Relaxed surfaces of CuVO3 (R-3)

Miller indices refer to the conventional cell with roughly a = 5.0 Å, c = 14.1 Å. A slab's termination, or an adsorbate's site, needn't be the most stable one. Unless it was free, the lattice is the bulk crystal's, which may come from another functional.

A (0001) slab with H added as an adsorbate (Cu4HO12V4, net moment 1 μB), relaxed in r2SCAN+U with the first 6 atoms held:
21
Lattice="4.9318 0 0 -2.4659 4.2711 0 0 0 23.2188" pbc="T T F"
Cu -0.001 0.038 6.533
O 1.839 0.062 6.939
O -0.931 1.615 6.955
O 1.583 2.703 6.961
V 0.008 2.889 7.71
V 2.462 1.444 8.291
O 0.878 1.6 9.097
O -1.529 2.752 9.074
O 0.667 4.267 9.094
Cu 0.022 0.027 9.994
Cu 0.046 2.899 10.681
O 1.882 2.96 11.596
O 1.728 0.186 11.693
O -0.768 1.353 11.701
V 2.541 1.593 12.46
V 0.229 0.102 12.929
O 1.105 1.434 13.796
O 3.21 2.912 13.788
O 3.484 0.368 13.995
Cu 0.115 2.949 14.208
H 3.534 0.971 14.748

A (0001) slab with H added as an adsorbate (Cu4HO12V4, net moment 1 μB), relaxed in r2SCAN+U with the first 6 atoms held:
21
Lattice="4.9318 0 0 -2.4659 4.2711 0 0 0 23.2188" pbc="T T F"
Cu -0.001 0.038 6.533
O 1.839 0.062 6.939
O -0.931 1.615 6.955
O 1.583 2.703 6.961
V 0.008 2.889 7.71
V 2.462 1.444 8.291
O 0.879 1.593 9.073
O -1.531 2.748 9.084
O 0.661 4.263 9.102
Cu 0.006 0.027 9.98
Cu -0.074 2.881 10.705
O 3.999 1.31 11.615
O 1.444 0.13 11.708
O 1.685 2.824 11.659
V 2.484 1.417 12.462
V 2.341 4.153 12.919
O 3.264 0.164 13.763
O 3.031 2.721 13.804
O 0.914 1.194 13.999
Cu -0.077 2.83 14.181
H 1.43 0.862 14.744

A (0001) slab with H added as an adsorbate (Cu4HO12V4), relaxed in r2SCAN+U with the first 6 atoms held:
21
Lattice="4.9318 0 0 -2.4659 4.2711 0 0 0 23.2188" pbc="T T F"
Cu -0.001 0.038 6.533
O 1.839 0.062 6.939
O -0.931 1.615 6.955
O 1.583 2.703 6.961
V 0.008 2.889 7.71
V 2.462 1.444 8.291
O 0.874 1.597 9.082
O -1.523 2.74 9.103
O 0.676 4.268 9.077
Cu 4.929 0 9.977
Cu -0.046 2.697 10.689
O 4.031 1.039 11.668
O 1.652 2.552 11.677
O -1 4.115 11.752
V 2.547 1.178 12.584
V 2.394 3.78 12.821
O 0.882 4.136 13.784
O 3.077 2.497 13.891
O 0.935 0.903 13.986
Cu -0.014 2.557 14.226
H 1.342 0.514 14.77

A (0001) slab with H added as an adsorbate (Cu4HO12V4, net moment 1 μB), relaxed in r2SCAN+U with the first 6 atoms held:
21
Lattice="4.9318 0 0 -2.4659 4.2711 0 0 0 23.2188" pbc="T T F"
Cu -0.001 0.038 6.533
O 1.839 0.062 6.939
O -0.931 1.615 6.955
O 1.583 2.703 6.961
V 0.008 2.889 7.71
V 2.462 1.444 8.291
O 0.878 1.599 9.084
O -1.529 2.743 9.093
O 0.669 4.264 9.087
Cu 2.467 4.268 9.988
Cu -0.021 2.767 10.691
O 4.042 1.146 11.608
O 1.718 2.654 11.689
O -0.977 4.244 11.704
V 2.535 1.251 12.473
V 2.394 3.985 12.918
O 3.318 0.004 13.765
O 3.088 2.56 13.809
O 0.97 1.03 14.002
Cu -0.022 2.667 14.197
H 1.463 0.698 14.761

A (0001) slab with H added as an adsorbate (Cu4HO12V4, net moment 1 μB), relaxed in r2SCAN+U with the first 6 atoms held:
21
Lattice="4.9318 0 0 -2.4659 4.2711 0 0 0 23.2188" pbc="T T F"
Cu -0.001 0.038 6.533
O 1.839 0.062 6.939
O -0.931 1.615 6.955
O 1.583 2.703 6.961
V 0.008 2.889 7.71
V 2.462 1.444 8.291
O 0.876 1.597 9.076
O -1.528 2.744 9.083
O 0.664 4.267 9.108
Cu -0.012 0.03 9.978
Cu -0.114 2.887 10.694
O 1.372 0.193 11.601
O 3.858 1.457 11.731
O 1.626 2.964 11.704
V 2.225 1.44 12.471
V 4.667 0.172 12.936
O 3.084 0.248 13.797
O 0.774 1.347 13.785
O 2.816 2.867 14.015
Cu -0.203 2.899 14.207
H 2.274 2.608 14.771
